Relaxed structures from a DFT study of interstitial H in amorphous InGaZnO4 of low density (4.75 g/cm³)

They can include metastable forms and reference structures, such as a clean host or a free molecule. Learned potentials proposed many of the starting structures, and made any amorphous part.

A periodic cell (Ga24HIn24O96Zn24, charge +1), relaxed in HSE06:
169
Lattice="13.9184 0 0 0 13.9184 0 0 0 13.9184" pbc="T T T"
O 4.186 0.452 0.006
O 6.312 2.188 0.042
O 1.58 6.177 0.267
In 0.118 4.426 0.437
Ga 10.358 10.737 0.444
O 12.228 11.517 0.472
O 9.784 12.546 0.534
O 13.319 8.648 0.646
O 5.896 11.8 0.57
O 0.613 0.28 0.682
In 0.314 10.502 0.785
O 8.986 2.704 0.941
In 6.067 0.1 0.954
O 11.484 0.726 1.009
O 6.593 5.179 1.142
O 10.43 7.11 1.287
In 7.112 10.384 1.333
O 12.864 2.951 1.42
Ga 13.215 1.163 1.605
Zn 7.276 3.371 1.551
O 4.639 7.834 1.687
In 0.617 7.34 1.817
O 7.465 8.451 1.84
In 10.796 2.818 1.875
O 13.402 5.658 1.912
O 2.422 12.354 1.929
Zn 9.763 13.856 1.975
O 1.915 9.069 2.12
O 10.358 10.075 2.197
O 7.75 0.31 2.281
Zn 11.645 5.973 2.373
In 6.371 6.758 2.479
Zn 11.998 11.436 2.455
O 13.86 11.091 2.738
In 9.346 8.043 2.757
Ga 3.582 8.763 2.846
O 5.281 13.265 2.913
O 7.832 11.447 2.998
Ga 3.848 12.166 3.045
O 10.703 4.437 3.122
O 13.444 0.569 3.309
O 4.523 10.404 3.345
O 10.696 12.548 3.255
O 10.295 1.377 3.454
O 7.263 3.222 3.466
In 0.832 12.881 3.519
Ga 7.007 12.994 3.51
O 8.241 6.276 3.579
Zn 0.773 9.611 3.735
Ga 9.517 11.051 3.734
O 13.894 7.904 3.776
O 5.471 5.725 4.028
O 10.906 6.976 4.033
In 8.375 1.675 4.158
Ga 9.795 5.493 4.278
O 9.058 9.293 4.344
O 3.5 8.032 4.523
O 2.717 12.645 4.501
In 11.763 13.874 4.522
Zn 12.281 8.062 4.731
In 7.062 4.664 4.92
Ga 5.285 9.97 5.033
O 7.498 13.886 4.987
O 13.344 12.556 5.066
O 6.292 8.423 5.258
O 1.313 10.227 5.483
O 9.894 11.467 5.492
O 6.821 10.883 5.644
In 4.988 6.786 5.721
Ga 7.892 9.273 5.731
O 9.083 4.778 5.78
O 12.121 9.504 5.924
Ga 2.622 11.527 5.921
O 7.674 2.415 6.114
O 3.974 10.321 6.223
Zn 13.399 11.002 6.168
O 10.815 0.383 6.271
In 2.519 8.639 6.293
Ga 10.587 10.167 6.605
O 6.331 5.496 6.697
In 6.836 0.666 6.874
Zn 9.721 12.824 6.867
O 5.339 13.008 7.03
O 9.075 9.189 7.13
O 3.737 7.278 7.236
Ga 6.712 11.784 7.253
In 8.896 3.513 7.368
O 2.292 12.13 7.596
O 8.01 13.032 7.657
Zn 11.335 1.102 7.909
O 13.635 11.194 8.041
O 10.597 11.362 8.097
Zn 3.807 13.133 8.071
O 1.936 9.083 8.233
O 10.282 2.554 8.421
O 6.964 10.512 8.547
Zn 6.49 5.445 8.582
Ga 1.373 10.78 8.611
O 6.085 1.284 8.677
Zn 8.931 10.315 8.781
Zn 3.6 8.256 8.966
Zn 12.302 12.141 9.03
O 7.758 3.82 9.082
O 12.313 0.225 9.241
O 5.145 4.2 9.392
Ga 6.295 2.817 9.62
O 3.614 13.909 9.783
O 4.311 9.813 9.958
Zn 5.657 0.036 10.096
O 7.191 6.57 10.07
Ga 5.968 10.516 10.075
O 4.421 6.965 10.183
O 0.613 2.119 10.284
Zn 9.896 2.928 10.274
Zn 2.398 1.358 10.383
O 1.747 11.069 10.39
Ga 12.791 1.419 10.542
O 9.537 9.926 10.537
O 9.959 4.956 10.557
In 3.893 5.013 10.71
O 12.544 11.213 10.753
O 6.092 12.218 10.76
O 11.827 2.934 10.878
O 1.972 5.6 10.972
Ga 5.908 7.559 11.017
Zn 2.707 12.632 10.963
Ga 8.41 5.686 11.102
O 5.939 1.804 11.236
O 3.172 2.947 11.259
O 6.676 9.225 11.268
Ga 10.9 10.858 11.317
In 1.075 3.786 11.406
Zn 3.2 10.027 11.568
Zn 0.247 10.611 11.557
In 11.708 4.889 11.672
O 8.921 2.094 11.786
O 13.896 8.631 11.85
O 10.29 12.497 11.881
O 2.021 0.235 12.101
In 8.596 9.017 12.106
O 12.943 0.561 12.201
O 7.519 4.532 12.275
O 13.63 5.079 12.341
In 1.31 7.086 12.312
O 11.553 6.953 12.43
O 3.714 11.766 12.423
Ga 7.35 1.556 12.475
O 8.736 7.01 12.495
O 2.897 8.44 12.584
Zn 5.595 12.152 12.627
In 4.414 2.181 12.796
O 5.674 7.008 12.791
O 4.575 4.465 12.922
Ga 12.423 8.446 12.942
O 10.949 9.663 12.865
Zn 8.632 12.53 12.892
Ga 0.626 1.085 12.96
O 7.147 13.698 12.962
Zn 9.144 3.491 13.126
O 1.116 11.423 13.161
O 1.085 2.853 13.296
Ga 6.294 5.369 13.316
In 11.613 13.296 13.335
O 10.596 4.676 13.479
H 3.886 4.817 13.504
Ga 10.173 6.473 13.563
O 8.503 10.429 13.622
Zn 4.168 7.828 13.787
In 2.55 12.912 13.848

A periodic cell (Ga24HIn24O96Zn24, charge -1), relaxed in r2SCAN:
169
Lattice="13.9184 0 0 0 13.9184 0 0 0 13.9184" pbc="T T T"
O 6.35 2.196 0.092
O 1.526 6.218 0.138
In 0.156 4.431 0.409
O 13.383 8.762 0.422
Ga 10.343 10.762 0.421
O 12.215 11.544 0.482
O 9.771 12.582 0.508
O 0.62 0.257 0.633
O 5.854 11.807 0.558
In 0.336 10.618 0.835
In 6.033 0.127 0.958
O 11.496 0.764 1.002
O 9.019 2.698 0.973
O 6.603 5.17 1.132
O 10.515 7.104 1.342
In 7.05 10.364 1.334
O 12.946 2.946 1.452
Zn 7.296 3.38 1.55
Ga 13.25 1.128 1.609
In 0.575 7.414 1.591
O 4.603 7.791 1.661
In 10.851 2.842 1.868
O 7.49 8.441 1.852
O 2.394 12.256 1.89
O 13.506 5.671 1.965
Zn 9.741 13.892 1.952
O 1.861 8.983 2.232
O 10.346 10.071 2.163
O 7.737 0.321 2.299
Zn 11.749 6.008 2.451
In 6.376 6.752 2.461
Zn 11.983 11.382 2.481
In 9.401 8.052 2.786
Ga 3.587 8.765 2.831
O 13.817 10.994 2.827
O 7.837 11.463 2.947
O 5.255 13.27 2.909
H 13.259 8.315 2.996
Ga 3.832 12.13 3.027
O 10.797 4.452 3.15
O 10.675 12.552 3.193
O 13.441 0.476 3.296
O 4.561 10.395 3.264
O 10.311 1.381 3.442
O 7.3 3.256 3.469
Ga 6.981 12.976 3.519
O 8.318 6.279 3.596
In 0.798 12.753 3.65
Ga 9.504 11.067 3.707
Zn 0.564 9.285 3.828
O 5.489 5.75 4.053
O 11.045 6.967 4.143
In 8.381 1.674 4.161
Ga 9.876 5.501 4.315
O 9.077 9.317 4.348
O 2.735 12.599 4.508
In 11.708 13.852 4.52
O 3.694 8.268 4.604
In 7.109 4.711 4.93
Zn 12.522 7.86 4.991
Ga 5.145 9.798 5.028
O 7.526 13.86 4.994
O 0.508 7.668 5.081
O 13.261 12.564 5.165
O 6.339 8.366 5.304
O 1.304 10.273 5.411
O 6.761 10.872 5.525
O 9.927 11.521 5.45
Ga 7.868 9.32 5.714
O 9.131 4.761 5.798
In 4.982 6.793 5.781
O 12.102 9.497 5.915
Ga 2.676 11.417 5.932
O 7.645 2.413 6.119
O 10.68 0.441 6.236
In 2.08 8.32 6.236
Zn 13.419 10.943 6.17
O 4.124 10.432 6.365
Ga 10.587 10.203 6.579
O 6.368 5.506 6.741
Zn 9.631 12.84 6.827
In 6.842 0.638 6.893
O 5.287 13.071 6.979
O 9.05 9.277 7.121
Ga 6.548 11.72 7.144
O 3.583 7.207 7.187
In 8.857 3.505 7.397
O 2.238 12.125 7.573
O 7.927 12.906 7.641
Zn 11.238 1.034 7.91
Zn 3.771 13.085 8.043
O 13.603 11.13 8.057
O 10.579 11.424 8.075
O 1.905 9.06 8.201
O 10.232 2.508 8.455
O 6.863 10.478 8.477
Zn 6.482 5.464 8.635
Ga 1.371 10.756 8.588
O 6.138 1.283 8.71
Zn 8.844 10.462 8.722
Zn 3.592 8.269 8.867
Zn 12.29 12.137 8.99
O 7.773 3.823 9.149
O 12.277 0.207 9.216
O 5.138 4.211 9.38
Ga 6.278 2.83 9.656
O 3.622 13.887 9.753
O 4.258 9.823 9.925
Ga 5.921 10.517 10.04
Zn 5.646 0.039 10.105
O 7.212 6.589 10.106
O 4.442 6.984 10.109
O 0.581 2.084 10.25
Zn 9.829 2.936 10.296
Zn 2.383 1.322 10.351
O 1.737 11.066 10.374
Ga 12.758 1.415 10.51
O 9.462 10.023 10.479
O 9.956 4.972 10.564
O 6.101 12.214 10.741
In 3.952 5.026 10.816
O 1.971 5.61 10.849
O 12.521 11.273 10.76
O 11.778 2.914 10.869
Zn 2.715 12.614 10.932
Ga 5.888 7.569 11.025
O 3.125 2.919 11.162
Ga 8.422 5.716 11.163
O 5.926 1.803 11.255
In 1.113 3.779 11.345
O 6.642 9.251 11.262
Ga 10.845 10.935 11.254
Zn 0.233 10.637 11.537
O 13.86 8.638 11.617
Zn 3.183 10.014 11.557
In 11.704 4.872 11.672
O 8.931 2.089 11.832
O 10.237 12.562 11.845
O 1.997 0.206 12.054
In 8.585 9.054 12.076
O 12.923 0.555 12.169
In 1.275 7.093 12.153
O 7.584 4.553 12.341
O 13.64 5.06 12.291
O 11.595 6.957 12.442
O 3.723 11.763 12.399
Ga 7.335 1.573 12.493
O 8.798 7.057 12.522
O 2.864 8.431 12.565
Zn 5.608 12.147 12.607
In 4.388 2.319 12.814
O 4.628 4.413 12.758
O 5.675 6.994 12.79
Ga 12.426 8.525 12.775
O 10.912 9.706 12.793
Ga 0.616 1.08 12.913
Zn 8.593 12.538 12.883
O 7.112 13.701 12.958
O 1.114 11.431 13.126
Zn 9.136 3.518 13.167
O 1.092 2.841 13.256
Ga 6.172 5.267 13.297
In 11.589 13.322 13.321
O 10.628 4.683 13.519
Ga 10.225 6.498 13.602
O 8.477 10.46 13.619
Zn 4.107 7.702 13.754
In 2.562 12.937 13.83
O 4.155 0.523 13.914

A periodic cell (Ga24HIn24O96Zn24, charge -1), relaxed in HSE06:
169
Lattice="13.9184 0 0 0 13.9184 0 0 0 13.9184" pbc="T T T"
O 6.359 2.192 0.075
O 1.492 6.222 0.119
In 0.123 4.437 0.4
O 13.391 8.772 0.42
Ga 10.355 10.766 0.426
O 12.205 11.567 0.503
O 5.901 11.797 0.54
O 9.771 12.579 0.523
O 0.607 0.279 0.648
In 0.287 10.642 0.813
In 6.033 0.123 0.929
O 11.492 0.763 1.032
O 9.03 2.752 1
O 6.58 5.177 1.125
In 7.091 10.37 1.328
O 10.502 7.086 1.354
O 12.918 2.957 1.466
Ga 13.245 1.149 1.627
Zn 7.285 3.392 1.562
In 0.573 7.416 1.576
O 4.614 7.806 1.667
In 10.84 2.834 1.921
O 13.501 5.682 1.946
O 7.491 8.445 1.852
O 2.4 12.284 1.876
Zn 9.741 13.875 1.98
O 10.339 10.077 2.169
O 7.722 0.322 2.276
O 1.873 8.933 2.256
In 6.372 6.759 2.44
Zn 11.752 6.003 2.478
Zn 11.978 11.364 2.511
In 9.394 8.043 2.784
O 13.831 11.001 2.805
Ga 3.594 8.751 2.852
O 5.241 13.26 2.869
H 13.262 8.305 2.989
O 7.83 11.47 2.951
Ga 3.82 12.126 3.022
O 10.809 4.443 3.192
O 10.676 12.543 3.23
O 13.447 0.49 3.311
O 4.537 10.394 3.289
O 10.28 1.375 3.468
O 7.275 3.261 3.488
Ga 6.96 12.986 3.489
O 8.322 6.271 3.587
In 0.793 12.757 3.632
Ga 9.487 11.058 3.72
Zn 0.581 9.257 3.823
O 5.495 5.781 4.038
In 8.345 1.673 4.157
O 11.043 6.962 4.164
Ga 9.876 5.506 4.332
O 9.047 9.303 4.334
O 2.711 12.581 4.495
In 11.725 13.852 4.524
O 3.692 8.257 4.62
In 7.104 4.747 4.911
Zn 12.519 7.834 5.044
Ga 5.144 9.799 5.046
O 7.456 13.882 4.964
O 0.499 7.634 5.108
O 13.263 12.542 5.131
O 6.325 8.365 5.343
O 1.3 10.238 5.414
O 6.765 10.855 5.546
O 9.892 11.481 5.466
Ga 7.866 9.306 5.724
O 9.105 4.786 5.807
In 4.967 6.792 5.774
O 12.097 9.491 5.926
Ga 2.66 11.394 5.915
O 7.69 2.379 6.126
In 2.061 8.287 6.246
Zn 13.422 10.936 6.167
O 10.754 0.397 6.26
O 4.116 10.442 6.361
Ga 10.581 10.18 6.587
O 6.34 5.496 6.719
Zn 9.669 12.822 6.843
In 6.835 0.64 6.884
O 5.302 13.066 7.011
O 9.057 9.234 7.122
Ga 6.581 11.734 7.146
O 3.564 7.182 7.176
In 8.861 3.509 7.382
O 2.227 12.117 7.548
O 7.944 12.938 7.608
Zn 11.283 1.093 7.905
Zn 3.743 13.099 8.014
O 13.611 11.139 8.051
O 10.58 11.397 8.077
O 1.904 9.053 8.193
O 10.259 2.558 8.43
O 6.894 10.503 8.487
Zn 6.477 5.449 8.622
Ga 1.374 10.75 8.575
O 6.116 1.284 8.689
Zn 8.868 10.409 8.735
Zn 3.591 8.246 8.86
Zn 12.3 12.143 8.99
O 7.758 3.808 9.112
O 12.287 0.224 9.221
O 5.125 4.201 9.373
Ga 6.267 2.824 9.631
O 3.592 13.888 9.736
O 4.284 9.789 9.924
Ga 5.931 10.512 10.03
Zn 5.619 0.04 10.083
O 7.215 6.581 10.098
O 4.446 6.962 10.115
O 0.572 2.101 10.267
Zn 9.835 2.956 10.281
Zn 2.373 1.332 10.359
O 1.752 11.059 10.358
Ga 12.754 1.423 10.526
O 9.96 4.997 10.543
O 9.483 10.023 10.505
O 12.524 11.261 10.747
O 6.069 12.21 10.729
In 3.947 5.011 10.805
O 11.77 2.92 10.864
O 1.974 5.6 10.87
Zn 2.703 12.62 10.937
Ga 5.893 7.562 11.012
O 5.928 1.806 11.238
O 3.119 2.918 11.189
Ga 8.436 5.739 11.164
O 6.657 9.241 11.244
Ga 10.863 10.936 11.279
In 1.11 3.78 11.365
Zn 3.197 10.016 11.542
Zn 0.245 10.638 11.519
O 13.885 8.631 11.627
In 11.697 4.879 11.653
O 8.923 2.109 11.826
O 10.264 12.562 11.875
O 1.973 0.204 12.064
In 8.581 9.061 12.072
O 12.906 0.575 12.192
In 1.308 7.104 12.151
O 7.607 4.586 12.348
O 13.619 5.032 12.285
O 11.609 6.965 12.443
O 3.708 11.768 12.406
Ga 7.334 1.572 12.471
O 8.826 7.082 12.51
O 2.887 8.432 12.562
Zn 5.594 12.144 12.599
O 4.652 4.412 12.732
In 4.412 2.327 12.807
O 5.694 7.002 12.782
Ga 12.444 8.523 12.771
O 10.949 9.721 12.807
Ga 0.606 1.089 12.927
Zn 8.607 12.549 12.894
O 7.119 13.705 12.94
O 1.098 11.444 13.128
Zn 9.145 3.522 13.175
O 1.067 2.85 13.27
Ga 6.181 5.275 13.285
In 11.586 13.34 13.35
O 10.628 4.704 13.484
Ga 10.242 6.51 13.599
O 8.501 10.448 13.616
Zn 4.142 7.724 13.752
In 2.555 12.943 13.825
O 4.165 0.528 13.888

A periodic cell (Ga24HIn24O96Zn24, charge -1), relaxed in r2SCAN:
169
Lattice="13.9184 0 0 0 13.9184 0 0 0 13.9184" pbc="T T T"
O 6.345 2.178 0.1
O 1.963 6.669 0.277
Ga 10.295 10.736 0.441
O 12.178 11.528 0.445
O 9.725 12.554 0.512
O 0.494 0.13 0.635
O 5.816 11.835 0.59
In 0.488 4.206 0.713
O 13.248 8.74 0.722
In 0.284 10.579 0.785
O 11.427 0.758 0.918
In 6.045 0.139 0.962
O 8.971 2.653 0.968
O 6.602 5.151 1.135
O 10.429 7.167 1.3
In 6.993 10.375 1.355
Ga 13.164 1.131 1.544
O 12.882 2.933 1.501
H 2 3.939 1.533
Zn 7.275 3.365 1.572
O 13.397 5.796 1.603
O 4.619 7.856 1.639
In 10.814 2.914 1.808
In 0.677 7.428 1.757
Zn 9.736 0.02 1.913
O 7.44 8.464 1.885
O 2.43 12.383 1.915
O 1.931 9.224 2.143
O 10.336 10.099 2.201
O 7.759 0.337 2.296
Zn 11.717 6.021 2.314
In 6.317 6.75 2.423
Zn 11.955 11.483 2.424
In 9.333 8.064 2.777
Ga 3.611 8.826 2.788
O 13.806 11.131 2.758
O 5.279 13.334 2.945
O 7.795 11.457 2.999
Ga 3.863 12.201 3.029
O 10.787 4.5 3.117
O 10.649 12.6 3.21
O 13.406 0.563 3.261
O 4.596 10.457 3.296
O 10.339 1.428 3.427
O 7.309 3.247 3.495
In 0.82 12.911 3.498
Ga 7.015 13.029 3.522
O 8.26 6.279 3.602
Zn 0.787 9.664 3.735
Ga 9.496 11.09 3.716
O 0.046 7.92 3.771
O 5.488 5.733 4.046
O 10.948 7.021 4.014
In 8.44 1.708 4.2
Ga 9.849 5.524 4.274
O 9.08 9.329 4.367
O 3.604 8.162 4.512
O 2.719 12.678 4.487
In 11.728 13.912 4.499
Zn 12.321 8.128 4.662
In 7.124 4.722 4.934
Ga 5.272 9.957 5.008
O 7.541 13.899 5.013
O 13.339 12.629 5.099
O 6.317 8.433 5.271
O 1.306 10.28 5.489
O 9.931 11.517 5.47
O 6.819 10.902 5.632
In 5.023 6.798 5.743
Ga 7.895 9.3 5.741
O 9.158 4.79 5.793
O 12.142 9.543 5.888
Ga 2.628 11.578 5.923
O 10.719 0.451 6.237
O 7.709 2.446 6.161
O 3.991 10.38 6.223
Zn 13.392 11.06 6.161
In 2.536 8.682 6.277
Ga 10.598 10.191 6.576
O 6.397 5.538 6.756
In 6.872 0.68 6.908
Zn 9.712 12.841 6.864
O 5.349 13.022 7.022
O 9.096 9.211 7.126
O 3.724 7.288 7.217
Ga 6.705 11.777 7.255
In 8.868 3.594 7.447
O 2.285 12.149 7.612
O 8.018 13.008 7.687
Zn 11.227 1.114 7.904
O 13.611 11.195 8.041
O 10.595 11.373 8.09
Zn 3.855 13.067 8.114
O 1.926 9.074 8.226
O 10.288 2.614 8.488
O 6.97 10.487 8.535
Ga 1.358 10.773 8.599
O 6.159 1.3 8.724
Zn 6.392 5.523 8.675
Zn 8.931 10.332 8.778
Zn 3.595 8.239 8.986
Zn 12.276 12.141 9.045
O 12.23 0.214 9.196
O 7.782 3.896 9.195
O 5.118 4.182 9.392
Ga 6.311 2.85 9.678
O 4.276 9.902 9.835
O 3.66 13.882 9.797
Zn 5.686 0.056 10.146
O 4.513 6.904 10.052
Ga 5.959 10.506 10.067
O 0.595 2.063 10.168
O 7.213 6.585 10.158
Zn 2.374 1.3 10.379
Zn 9.955 2.964 10.366
O 1.707 11.048 10.378
Ga 12.794 1.396 10.488
O 9.513 9.85 10.517
O 10.036 4.928 10.78
In 3.916 4.98 10.833
O 12.516 11.178 10.752
O 6.147 12.213 10.755
O 1.943 5.557 10.852
Zn 2.726 12.574 10.913
O 11.9 2.932 10.968
Ga 5.855 7.522 11.111
O 3.096 2.882 11.223
Ga 8.417 5.645 11.158
O 5.957 1.804 11.265
O 6.605 9.223 11.298
Ga 10.87 10.793 11.307
In 1.055 3.733 11.389
Zn 3.217 9.999 11.517
Zn 0.23 10.565 11.562
O 8.969 2.06 11.838
O 10.194 12.422 11.832
In 11.842 4.826 11.931
O 13.822 8.627 11.881
O 1.975 0.111 12.04
O 12.883 0.369 12.054
In 8.543 8.989 12.123
In 1.267 7.035 12.225
O 7.545 4.498 12.339
O 2.956 8.325 12.271
O 3.749 11.726 12.377
Ga 7.363 1.566 12.505
O 13.816 5.133 12.543
O 11.559 6.905 12.512
O 8.718 6.992 12.555
Zn 5.613 12.162 12.617
In 4.395 2.298 12.831
O 4.61 4.38 12.772
O 5.57 6.95 12.846
Ga 0.53 0.884 12.876
O 10.881 9.627 12.882
Zn 8.555 12.47 12.869
Ga 12.39 8.429 13.024
O 7.121 13.692 12.966
O 0.827 2.644 13.136
O 1.15 11.389 13.129
Zn 9.107 3.508 13.168
Ga 6.147 5.248 13.303
In 11.515 13.28 13.274
Ga 10.14 6.446 13.616
O 8.422 10.43 13.636
O 10.599 4.631 13.671
Zn 3.796 7.48 13.808
In 2.595 12.886 13.806
O 4.168 0.48 13.887

A periodic cell (Ga24HIn24O96Zn24, charge -1), relaxed in HSE06:
169
Lattice="13.9184 0 0 0 13.9184 0 0 0 13.9184" pbc="T T T"
O 6.362 2.171 0.08
O 1.953 6.68 0.27
Ga 10.315 10.735 0.445
O 12.184 11.542 0.466
O 9.735 12.544 0.528
O 5.872 11.827 0.57
O 0.492 0.162 0.652
In 0.456 4.199 0.736
O 13.272 8.75 0.7
In 0.28 10.589 0.786
In 6.052 0.134 0.928
O 11.428 0.744 0.958
O 8.989 2.716 1.007
O 6.571 5.156 1.133
O 10.41 7.147 1.315
In 7.038 10.377 1.345
O 12.86 2.928 1.538
Ga 13.161 1.134 1.575
Zn 7.266 3.381 1.587
H 1.968 3.953 1.562
O 13.387 5.803 1.594
O 4.611 7.87 1.642
In 0.67 7.426 1.742
In 10.807 2.888 1.886
O 7.434 8.465 1.889
O 2.429 12.402 1.906
Zn 9.739 13.91 1.944
O 1.93 9.21 2.144
O 10.332 10.1 2.206
O 7.749 0.333 2.272
Zn 11.709 6.009 2.324
In 6.295 6.761 2.396
Zn 11.955 11.469 2.441
In 9.319 8.044 2.782
Ga 3.602 8.822 2.8
O 13.818 11.134 2.752
O 5.268 13.322 2.901
O 7.795 11.462 2.997
Ga 3.851 12.202 3.024
O 10.808 4.49 3.164
O 10.656 12.586 3.244
O 13.409 0.559 3.288
O 4.568 10.458 3.32
O 10.31 1.413 3.468
O 7.282 3.249 3.518
In 0.815 12.906 3.507
Ga 6.996 13.032 3.491
O 8.266 6.261 3.595
Zn 0.781 9.647 3.723
Ga 9.486 11.074 3.723
O 0.033 7.907 3.752
O 5.488 5.765 4.027
O 10.936 7.019 4.031
In 8.402 1.703 4.2
Ga 9.853 5.524 4.294
O 9.044 9.314 4.352
O 3.575 8.143 4.513
O 2.705 12.668 4.481
In 11.741 13.897 4.516
Zn 12.334 8.09 4.689
In 7.119 4.763 4.909
Ga 5.27 9.961 5.019
O 7.477 13.911 4.983
O 13.34 12.601 5.087
O 6.295 8.433 5.299
O 1.306 10.257 5.481
O 9.911 11.475 5.479
O 6.815 10.886 5.645
In 5 6.795 5.731
Ga 7.886 9.285 5.745
O 9.134 4.804 5.802
O 12.138 9.517 5.904
Ga 2.614 11.559 5.909
O 7.761 2.392 6.172
O 3.975 10.367 6.215
Zn 13.393 11.036 6.166
O 10.791 0.398 6.273
In 2.534 8.673 6.277
Ga 10.594 10.162 6.583
O 6.366 5.53 6.726
In 6.867 0.666 6.899
Zn 9.741 12.813 6.875
O 5.354 13.01 7.042
O 9.094 9.178 7.122
O 3.7 7.267 7.2
Ga 6.717 11.778 7.256
In 8.882 3.581 7.428
O 2.282 12.143 7.59
O 8.027 13.014 7.654
Zn 11.273 1.156 7.906
O 13.625 11.205 8.04
O 10.601 11.344 8.088
Zn 3.827 13.097 8.089
O 1.926 9.072 8.215
O 10.316 2.651 8.471
O 6.988 10.499 8.54
Ga 1.367 10.77 8.593
O 6.125 1.286 8.696
Zn 6.398 5.495 8.656
Zn 8.946 10.296 8.781
Zn 3.592 8.211 8.978
Zn 12.293 12.15 9.047
O 7.758 3.866 9.138
O 12.246 0.233 9.213
O 5.102 4.168 9.374
Ga 6.291 2.834 9.637
O 4.291 9.867 9.835
O 3.63 13.884 9.787
Zn 5.661 0.052 10.133
O 4.512 6.886 10.061
Ga 5.961 10.494 10.055
O 0.588 2.087 10.191
O 7.213 6.567 10.151
Zn 2.365 1.314 10.39
Zn 9.965 2.996 10.355
O 1.719 11.05 10.368
Ga 12.79 1.414 10.511
O 9.525 9.871 10.535
O 10.042 4.966 10.741
O 12.522 11.181 10.748
O 6.115 12.202 10.743
In 3.918 4.964 10.82
O 1.957 5.549 10.867
Zn 2.711 12.585 10.928
O 11.899 2.956 10.964
Ga 5.86 7.51 11.102
O 5.964 1.804 11.242
Ga 8.437 5.677 11.169
O 3.091 2.88 11.252
O 6.618 9.21 11.279
Ga 10.884 10.809 11.323
In 1.053 3.747 11.406
Zn 3.225 9.998 11.505
Zn 0.241 10.568 11.552
O 8.968 2.09 11.838
In 11.839 4.859 11.9
O 13.845 8.623 11.867
O 10.226 12.437 11.862
O 1.955 0.12 12.058
O 12.868 0.406 12.089
In 8.538 9.007 12.109
In 1.28 7.034 12.22
O 2.95 8.331 12.274
O 7.58 4.538 12.359
O 3.734 11.732 12.388
Ga 7.367 1.57 12.479
O 13.804 5.148 12.512
O 11.568 6.934 12.504
O 8.745 7.031 12.542
Zn 5.602 12.149 12.608
O 4.643 4.371 12.738
In 4.421 2.302 12.822
O 5.579 6.954 12.84
Ga 0.525 0.91 12.897
O 10.918 9.651 12.887
Zn 8.578 12.488 12.884
O 7.133 13.699 12.941
Ga 12.414 8.444 13.003
O 0.801 2.672 13.149
O 1.136 11.404 13.14
Zn 9.129 3.516 13.185
Ga 6.157 5.257 13.292
In 11.53 13.288 13.306
O 10.607 4.668 13.623
Ga 10.159 6.471 13.607
O 8.45 10.418 13.633
Zn 3.792 7.495 13.809
In 2.59 12.897 13.806
O 4.181 0.486 13.867
